Relaxed crystal structures

Y3O3TeCl (R3m), relaxed in r2SCAN+rVV10:
{"group": "R3m", "cell": {"a": 3.856, "c": 70.741}, "sites": [["Cl", "3a", 0, 0, 0], ["Y", "3a", 0, 0, 0.3573], ["O", "3a", 0, 0, 0.6985], ["O", "3a", 0, 0, 0.3891], ["Y", "3a", 0, 0, 0.7303], ["Te", "3a", 0, 0, 0.0948], ["Y", "3a", 0, 0, 0.4592], ["O", "3a", 0, 0, 0.8003], ["O", "3a", 0, 0, 0.4913], ["Y", "3a", 0, 0, 0.8324], ["Te", "3a", 0, 0, 0.1968], ["Y", "3a", 0, 0, 0.8946], ["O", "3a", 0, 0, 0.5691], ["O", "3a", 0, 0, 0.9264], ["Y", "3a", 0, 0, 0.601], ["Cl", "3a", 0, 0, 0.2916]]}

Y10O10Te3SCl2 (R3m), relaxed in r2SCAN+rVV10:
{"group": "R3m", "cell": {"a": 3.847, "c": 112.022}, "sites": [["Cl", "3a", 0, 0, 0], ["Y", "3a", 0, 0, 0.6818], ["O", "3a", 0, 0, 0.3535], ["O", "3a", 0, 0, 0.702], ["Y", "3a", 0, 0, 0.3736], ["Te", "3a", 0, 0, 0.06], ["Y", "3a", 0, 0, 0.7463], ["O", "3a", 0, 0, 0.4179], ["O", "3a", 0, 0, 0.7665], ["Y", "3a", 0, 0, 0.4381], ["S", "3a", 0, 0, 0.1212], ["Y", "3a", 0, 0, 0.8043], ["O", "3a", 0, 0, 0.476], ["O", "3a", 0, 0, 0.8245], ["Y", "3a", 0, 0, 0.4961], ["Te", "3a", 0, 0, 0.1825], ["Y", "3a", 0, 0, 0.8688], ["O", "3a", 0, 0, 0.5404], ["O", "3a", 0, 0, 0.8891], ["Y", "3a", 0, 0, 0.5607], ["Te", "3a", 0, 0, 0.247], ["Y", "3a", 0, 0, 0.9334], ["O", "3a", 0, 0, 0.605], ["O", "3a", 0, 0, 0.9535], ["Y", "3a", 0, 0, 0.6252], ["Cl", "3a", 0, 0, 0.307]]}

Y2O2Te (P63/mmc), relaxed in r2SCAN+rVV10:
{"group": "P6_3/mmc", "cell": {"a": 3.892, "c": 14.346}, "sites": [["Y", "4f", "1/3", "2/3", 0.4025], ["O", "4f", "1/3", "2/3", 0.5599], ["Te", "2b", 0, 0, 0.25]]}

Y6O6Te2ClF (R3m), relaxed in r2SCAN+rVV10:
{"group": "R3m", "cell": {"a": 3.843, "c": 66.961}, "sites": [["F", "3a", 0, 0, 0], ["Y", "3a", 0, 0, 0.6808], ["O", "3a", 0, 0, 0.3561], ["O", "3a", 0, 0, 0.7146], ["Y", "3a", 0, 0, 0.3891], ["Te", "3a", 0, 0, 0.0892], ["Y", "3a", 0, 0, 0.4549], ["O", "3a", 0, 0, 0.7969], ["O", "3a", 0, 0, 0.4894], ["Y", "3a", 0, 0, 0.8305], ["Te", "3a", 0, 0, 0.1972], ["Y", "3a", 0, 0, 0.8963], ["O", "3a", 0, 0, 0.5718], ["O", "3a", 0, 0, 0.9306], ["Y", "3a", 0, 0, 0.6051], ["Cl", "3a", 0, 0, 0.2979]]}

Y7O7Te2Cl2F (R3m), relaxed in r2SCAN+rVV10:
{"group": "R3m", "cell": {"a": 3.841, "c": 80.277}, "sites": [["Cl", "3a", 0, 0, 0], ["Y", "3a", 0, 0, 0.3544], ["O", "3a", 0, 0, 0.6956], ["F", "3a", 0, 0, 0.382], ["Y", "3a", 0, 0, 0.7267], ["O", "3a", 0, 0, 0.0669], ["O", "3a", 0, 0, 0.7551], ["Y", "3a", 0, 0, 0.0951], ["Te", "3a", 0, 0, 0.456], ["Y", "3a", 0, 0, 0.15], ["O", "3a", 0, 0, 0.8236], ["O", "3a", 0, 0, 0.1785], ["Y", "3a", 0, 0, 0.8519], ["Te", "3a", 0, 0, 0.5461], ["Y", "3a", 0, 0, 0.9068], ["O", "3a", 0, 0, 0.2472], ["O", "3a", 0, 0, 0.9351], ["Y", "3a", 0, 0, 0.2752], ["Cl", "3a", 0, 0, 0.6299]]}

Y3O3TeCl (R3m), relaxed in r2SCAN:
{"group": "R3m", "cell": {"a": 3.87, "c": 71.762}, "sites": [["Cl", "3a", 0, 0, 0], ["Y", "3a", 0, 0, 0.357], ["O", "3a", 0, 0, 0.6981], ["O", "3a", 0, 0, 0.3884], ["Y", "3a", 0, 0, 0.7295], ["Te", "3a", 0, 0, 0.0936], ["Y", "3a", 0, 0, 0.4577], ["O", "3a", 0, 0, 0.7987], ["O", "3a", 0, 0, 0.4894], ["Y", "3a", 0, 0, 0.8304], ["Te", "3a", 0, 0, 0.1945], ["Y", "3a", 0, 0, 0.8919], ["O", "3a", 0, 0, 0.5663], ["O", "3a", 0, 0, 0.9233], ["Y", "3a", 0, 0, 0.5977], ["Cl", "3a", 0, 0, 0.288]]}

Y3O3TeCl (P4/nmm), relaxed in r2SCAN+rVV10:
{"group": "P4/nmm", "origin": 2, "cell": {"a": 3.903, "c": 18.99}, "sites": [["O", "2a", 0.75, 0.25, 0], ["O", "4f", 0.75, 0.25, 0.3266], ["Y", "2c", 0.25, 0.25, 0.0571], ["Y", "2c", 0.25, 0.25, 0.2694], ["Y", "2c", 0.25, 0.25, 0.6153], ["Te", "2c", 0.25, 0.25, 0.8367], ["Cl", "2c", 0.25, 0.25, 0.4557]]}

Y3O3TeCl (P4mm), relaxed in r2SCAN+rVV10:
{"group": "P4mm", "cell": {"a": 3.911, "c": 19.744}, "sites": [["O", "2c", 0.5, 0, 0], ["Y", "1a", 0, 0, 0.0499], ["Te", "1b", 0.5, 0.5, 0.1608], ["Y", "1a", 0, 0, 0.2553], ["O", "2c", 0.5, 0, 0.3149], ["Y", "1b", 0.5, 0.5, 0.3643], ["Cl", "1a", 0, 0, 0.4574], ["Y", "1b", 0.5, 0.5, 0.5644], ["O", "2c", 0.5, 0, 0.6093], ["Y", "1a", 0, 0, 0.6735], ["Te", "1b", 0.5, 0.5, 0.7601], ["Cl", "1a", 0, 0, 0.8801], ["Y", "1b", 0.5, 0.5, 0.9396]]}
